Relaxed structures: Ag(001) on ZrO2(111) (baddeleyite structure)

The metal film is strained to fit the substrate, and the learned potential PET-MAD placed it. DFT then relaxed the substrate's upper half and the film's two nearest planes, with the rest of the film rigid.

The substrate's slab alone (48 O and 24 Zr atoms), relaxed in r2SCAN+rVV10:
72
Lattice="4.1843 6.7435 0 -10.4719 6.7435 0 0 0 27.2373" pbc="T T F"
O -4.007 3.567 5.5
O -7.151 10.31 5.5
O -1.075 2.902 5.769
O -6.321 5.459 5.839
O 1.007 5.459 5.839
O -4.219 9.646 5.769
O -2.502 6.27 6.024
O -5.646 13.013 6.024
Zr -4.341 5.273 6.437
Zr 2.987 5.273 6.437
Zr -0.751 4.881 6.503
Zr -3.895 11.625 6.503
Zr -2.982 2.312 6.693
Zr -6.126 9.055 6.693
Zr 0.361 1.599 6.773
Zr -2.783 8.342 6.773
O -4.689 7.441 7.093
O 2.639 7.441 7.093
O -8.041 8.318 7.156
O -0.713 8.318 7.156
O -2.702 4.117 7.619
O -5.846 10.86 7.619
O 0.308 3.471 7.751
O -2.835 10.215 7.751
O -7.862 5.826 8.326
O -0.534 5.826 8.326
O -4.878 5.175 8.499
O 2.45 5.175 8.499
O 0.43 0.945 8.73
O -2.714 7.689 8.73
O -6.108 8.602 8.908
O 1.22 8.602 8.908
Zr -8.02 7.625 9.282
Zr -0.692 7.625 9.282
Zr -4.595 7.146 9.359
Zr 2.733 7.146 9.359
Zr -6.757 4.445 9.516
Zr 0.571 4.445 9.516
Zr -3.329 3.961 9.652
Zr -6.473 10.704 9.652
O -8.329 9.719 9.977
O -1.001 9.719 9.977
O -1.299 3.893 10.163
O -4.442 10.636 10.163
O -6.472 6.41 10.381
O 0.857 6.41 10.381
O -3.486 5.77 10.563
O -6.629 12.514 10.563
O -1.187 1.373 11.14
O -4.33 8.116 11.14
O -8.646 7.471 11.265
O -1.318 7.471 11.265
O -3.294 3.286 11.754
O 0.686 4.139 11.779
O -6.438 10.03 11.754
O -2.457 10.882 11.779
Zr -1.218 3.243 12.12
Zr -4.361 9.987 12.12
Zr -8.354 9.27 12.192
Zr -1.026 9.27 12.192
Zr -6.996 6.31 12.443
Zr 0.332 6.31 12.443
Zr -3.265 6.711 12.382
Zr 4.063 6.711 12.382
O -1.498 5.314 12.862
O -4.642 12.057 12.862
O -5.019 6.122 13.049
O 2.309 6.122 13.049
O 0.211 1.943 13.122
O -2.933 8.687 13.122
O -7.326 8.016 13.381
O 0.002 8.016 13.381

The strained film alone (48 Ag atoms), relaxed in r2SCAN+rVV10:
48
Lattice="4.1843 6.7435 0 -10.4719 6.7435 0 0 0 27.2373" pbc="T T F"
Ag -2.259 3.783 15.518
Ag 0.532 4.345 15.518
Ag -5.75 6.031 15.518
Ag -2.958 6.593 15.518
Ag -0.167 7.155 15.518
Ag 2.624 7.717 15.518
Ag -9.241 8.279 15.518
Ag -6.449 8.841 15.518
Ag -3.658 9.402 15.518
Ag -0.866 9.964 15.518
Ag -7.148 11.65 15.518
Ag -4.357 12.212 15.518
Ag -0.513 2.659 17.53
Ag -4.004 4.907 17.53
Ag -1.212 5.469 17.53
Ag 1.579 6.031 17.53
Ag -7.494 7.155 17.53
Ag -4.703 7.717 17.53
Ag -1.912 8.279 17.53
Ag 0.88 8.841 17.53
Ag -8.194 9.965 17.53
Ag -5.402 10.527 17.53
Ag -2.611 11.089 17.53
Ag -6.102 13.337 17.53
Ag -2.256 3.786 19.576
Ag 0.536 4.348 19.576
Ag -5.746 6.033 19.576
Ag -2.955 6.595 19.576
Ag -0.163 7.157 19.576
Ag 2.628 7.719 19.576
Ag -9.237 8.281 19.576
Ag -6.446 8.843 19.576
Ag -3.654 9.405 19.576
Ag -0.863 9.967 19.576
Ag -7.145 11.653 19.576
Ag -4.353 12.215 19.576
Ag -0.51 2.662 21.614
Ag -4.001 4.909 21.614
Ag -1.21 5.472 21.614
Ag 1.582 6.033 21.614
Ag -7.492 7.157 21.614
Ag -4.7 7.719 21.614
Ag -1.909 8.281 21.614
Ag 0.883 8.843 21.614
Ag -8.191 9.967 21.614
Ag -5.399 10.529 21.614
Ag -2.608 11.091 21.614
Ag -6.099 13.339 21.614
